Relaxed point defects in BiAsTe3 (P21/m)

Each is one defect in a periodic cell, named by the atoms that it adds and removes. Nearby atoms may have rearranged, and its site needn't be the most stable one. Unless it was free, the lattice is the bulk crystal's, which may come from another functional.

Ni in place of one Bi atom (As10Bi9NiTe30, charge -1, atomic moments summing to 1.6 μB), loosely relaxed in r2SCAN+rVV10:
50
Lattice="-7.1657 8.3543 -0.0793 -2.0278 0 10.9496 7.1657 12.5315 0.0793" pbc="T T T"
Te -5.336 7.581 0.012
Te -5.332 11.169 0.099
Te -1.917 9.399 0.241
Te -1.929 13.586 0.25
Te -1.956 5.244 0.292
Te 5.24 9.391 0.406
Te 5.411 13.586 0.626
Bi 0.791 9.38 1.556
Bi 0.769 13.561 1.575
Bi 0.754 5.237 1.674
Ni -6.546 9.383 1.747
Bi 0.804 17.756 1.662
Te -0.379 20.009 3.598
Te -0.372 2.996 3.66
Te -4.104 9.374 3.676
Te -0.4 11.447 3.711
Te -3.947 5.216 3.765
Te -0.429 7.342 3.758
Te 3.218 9.435 3.83
Te -3.972 13.602 3.763
Te 3.218 13.585 3.838
Te -0.417 15.619 3.759
As -6.341 9.364 5.256
As -3.03 7.328 5.406
As 0.952 9.495 5.358
As -3.066 11.405 5.418
As 0.971 13.613 5.411
As 0.946 17.706 5.447
As -2.829 3.114 5.508
As 0.938 5.269 5.458
As -2.935 15.683 5.507
As 4.273 11.538 5.579
Te -5.278 7.284 7.022
Te -5.262 11.48 7.03
Te -1.649 1.055 7.134
Te -1.631 5.175 7.139
Te 1.929 7.316 7.117
Te -1.673 9.409 7.106
Te 1.992 11.504 7.098
Te -1.64 13.61 7.123
Te 1.959 15.672 7.082
Te -1.626 17.789 7.159
Bi -2.809 7.292 9.282
Bi -2.78 11.489 9.266
Bi -2.746 15.665 9.313
Bi -2.701 3.076 9.554
Bi 4.386 11.556 9.636
Te -0.107 7.218 10.592
Te -0.072 11.483 10.598
Te -0.063 15.684 10.647

Ni in place of one Bi atom (As10Bi9NiTe30, charge +1, atomic moments summing to 1.4 μB), relaxed in r2SCAN+rVV10:
50
Lattice="-7.1657 8.3543 -0.0793 -2.0278 0 10.9496 7.1657 12.5315 0.0793" pbc="T T T"
Te -5.521 7.779 0.147
Te -1.886 9.383 0.234
Te -5.472 11.001 0.163
Te -1.911 13.556 0.254
Te -1.945 5.233 0.368
Te 5.234 9.381 0.422
Te 5.211 13.551 0.486
Bi 0.825 9.372 1.519
Bi 0.773 13.529 1.559
Ni -6.828 9.392 1.699
Bi 0.763 17.76 1.743
Bi 0.796 5.229 1.766
Te -0.402 2.838 3.515
Te -0.436 20.126 3.498
Te -0.408 7.341 3.709
Te -0.396 11.411 3.667
Te -0.449 15.623 3.689
Te -3.928 5.243 3.755
Te -4.017 9.365 3.77
Te 3.25 9.445 3.797
Te -3.921 13.591 3.752
Te 3.213 13.611 3.825
As -6.341 9.407 5.234
As 0.986 9.495 5.292
As -3.008 11.35 5.443
As 0.961 13.631 5.407
As -2.803 3.115 5.524
As 1.081 5.333 5.503
As -2.989 7.367 5.471
As 4.245 11.614 5.519
As -2.855 15.76 5.541
As 1.036 17.72 5.474
Te -5.255 7.259 7.032
Te -5.238 11.486 7.019
Te -1.674 1.068 7.114
Te 1.958 7.315 7.111
Te -1.644 9.383 7.117
Te 1.984 11.525 7.057
Te 1.976 15.685 7.051
Te -1.651 17.775 7.149
Te -1.57 5.104 7.201
Te -1.583 13.655 7.167
Bi -2.781 7.235 9.335
Bi -2.767 11.481 9.274
Bi -2.683 15.65 9.357
Bi -2.779 3.115 9.536
Bi 4.299 11.523 9.585
Te -0.074 7.137 10.622
Te -0.055 11.48 10.57
Te -0.043 15.74 10.704

Ni in place of one Bi atom (As10Bi9NiTe30, charge -3), relaxed in r2SCAN+rVV10:
50
Lattice="-7.1657 8.3543 -0.0793 -2.0278 0 10.9496 7.1657 12.5315 0.0793" pbc="T T T"
Ni 0.424 1.073 0.131
Te -1.958 9.386 0.236
Te -1.954 13.622 0.268
Te -1.868 5.186 0.368
Te 5.271 9.488 0.458
Te 5.113 13.589 0.621
Bi 0.871 17.846 1.544
Bi 0.91 5.083 1.566
Bi 0.731 9.362 1.651
Bi 0.74 13.575 1.687
Te -4.015 9.394 3.729
Te -0.449 11.414 3.703
Te -0.361 3.111 3.769
Te -3.959 5.296 3.81
Te -0.398 7.239 3.776
Te 3.181 9.357 3.838
Te -3.949 13.524 3.834
Te 3.174 13.616 3.835
Te -0.409 15.7 3.767
Te -0.385 19.884 3.754
As -6.33 9.337 5.2
As 0.852 5.088 5.387
As 0.98 9.432 5.445
As -3.078 11.327 5.438
As 0.836 17.831 5.401
As -2.96 7.33 5.469
As 0.997 13.686 5.49
As -2.885 3.217 5.551
As 4.268 11.52 5.611
As -2.944 15.649 5.604
Te -1.646 1.031 7.074
Te -1.638 5.17 7.131
Te -5.248 7.315 7.055
Te -5.256 11.428 7.083
Te 1.957 11.497 7.124
Te 1.951 15.671 7.134
Te -1.648 17.818 7.136
Te 1.956 7.339 7.204
Te -1.624 9.388 7.223
Te -1.588 13.69 7.256
Bi -2.784 11.513 9.292
Bi -2.787 7.273 9.351
Bi -2.778 15.729 9.362
Bi -2.767 2.944 9.585
Bi 4.397 11.702 9.673
Te -0.073 7.262 10.629
Te -7.151 7.486 10.724
Te -7.128 11.304 10.673
Te -0.112 11.476 10.69
Te -0.067 15.66 10.693

Ni in place of one Bi atom (As10Bi9NiTe30, charge -2, atomic moments summing to 0.8 μB), loosely relaxed in r2SCAN+rVV10:
50
Lattice="-7.1657 8.3543 -0.0793 -2.0278 0 10.9496 7.1657 12.5315 0.0793" pbc="T T T"
Ni 0.416 1.028 0.29
Te -1.899 5.164 0.325
Te -1.943 9.386 0.261
Te -1.957 13.619 0.262
Te 5.251 9.497 0.429
Te 5.157 13.581 0.654
Bi 0.833 5.111 1.625
Bi 0.824 17.834 1.58
Bi 0.748 9.382 1.654
Bi 0.733 13.584 1.679
Te -4.003 9.395 3.743
Te -0.443 11.418 3.69
Te -0.371 3.109 3.79
Te -3.96 5.301 3.808
Te -0.381 7.24 3.763
Te -3.956 13.521 3.833
Te 3.181 13.624 3.835
Te -0.414 15.712 3.751
Te -0.371 19.889 3.762
Te 3.202 9.366 3.853
As -6.311 9.35 5.216
As 0.865 5.073 5.401
As 0.991 9.422 5.448
As -3.054 11.333 5.445
As 0.838 17.867 5.395
As -2.905 3.219 5.542
As -2.969 7.34 5.474
As 1.006 13.7 5.488
As 4.258 11.517 5.591
As -2.959 15.644 5.598
Te -5.241 7.324 7.042
Te -1.634 1.038 7.079
Te -1.65 5.161 7.147
Te -5.244 11.424 7.082
Te 1.956 11.502 7.109
Te 1.943 15.671 7.135
Te -1.652 17.824 7.137
Te 1.953 7.338 7.197
Te -1.616 9.384 7.215
Te -1.595 13.681 7.25
Bi -2.767 11.511 9.295
Bi -2.772 15.715 9.35
Bi -2.777 7.28 9.36
Bi -2.715 2.974 9.508
Bi 4.413 11.656 9.597
Te -0.077 7.223 10.634
Te -7.178 7.48 10.658
Te -7.174 11.265 10.687
Te -0.097 11.488 10.676
Te -0.068 15.692 10.694

Ni in place of one Bi atom (As10Bi9NiTe30, atomic moments summing to 0.8 μB), relaxed in r2SCAN+rVV10:
50
Lattice="-7.1657 8.3543 -0.0793 -2.0278 0 10.9496 7.1657 12.5315 0.0793" pbc="T T T"
Te -5.481 7.715 0.138
Te -1.89 9.396 0.248
Te -5.427 11.126 0.176
Te -1.948 5.258 0.337
Te -1.926 13.587 0.267
Te 5.237 9.397 0.433
Te 5.266 13.58 0.489
Bi 0.843 9.382 1.525
Bi 0.766 13.571 1.551
Bi 0.776 5.264 1.744
Ni -6.738 9.422 1.68
Bi 0.795 17.787 1.76
Te -0.349 2.864 3.508
Te -0.412 20.166 3.464
Te -0.357 11.476 3.742
Te -3.914 5.259 3.779
Te -0.419 7.396 3.773
Te -4 9.391 3.775
Te 3.248 9.431 3.816
Te -3.926 13.596 3.779
Te -0.415 15.582 3.773
Te 3.212 13.587 3.852
As -6.324 9.402 5.234
As 0.982 9.456 5.319
As 0.916 13.571 5.364
As -2.823 3.093 5.529
As 1.047 5.339 5.513
As -2.972 7.397 5.463
As -3.006 11.394 5.474
As -2.842 15.684 5.525
As 1.058 17.717 5.529
As 4.241 11.575 5.564
Te -5.239 11.493 7.035
Te -1.662 1.072 7.119
Te -5.255 7.302 7.051
Te 1.952 7.318 7.114
Te -1.634 9.413 7.138
Te 2.017 11.491 7.099
Te 2.008 15.686 7.073
Te -1.562 5.127 7.215
Te -1.589 13.653 7.168
Te -1.617 17.768 7.174
Bi -2.775 7.261 9.303
Bi -2.788 11.491 9.299
Bi -2.706 15.691 9.356
Bi -2.746 3.131 9.529
Bi 4.317 11.523 9.591
Te -0.067 7.199 10.613
Te -0.051 11.498 10.578
Te -0.047 15.749 10.675
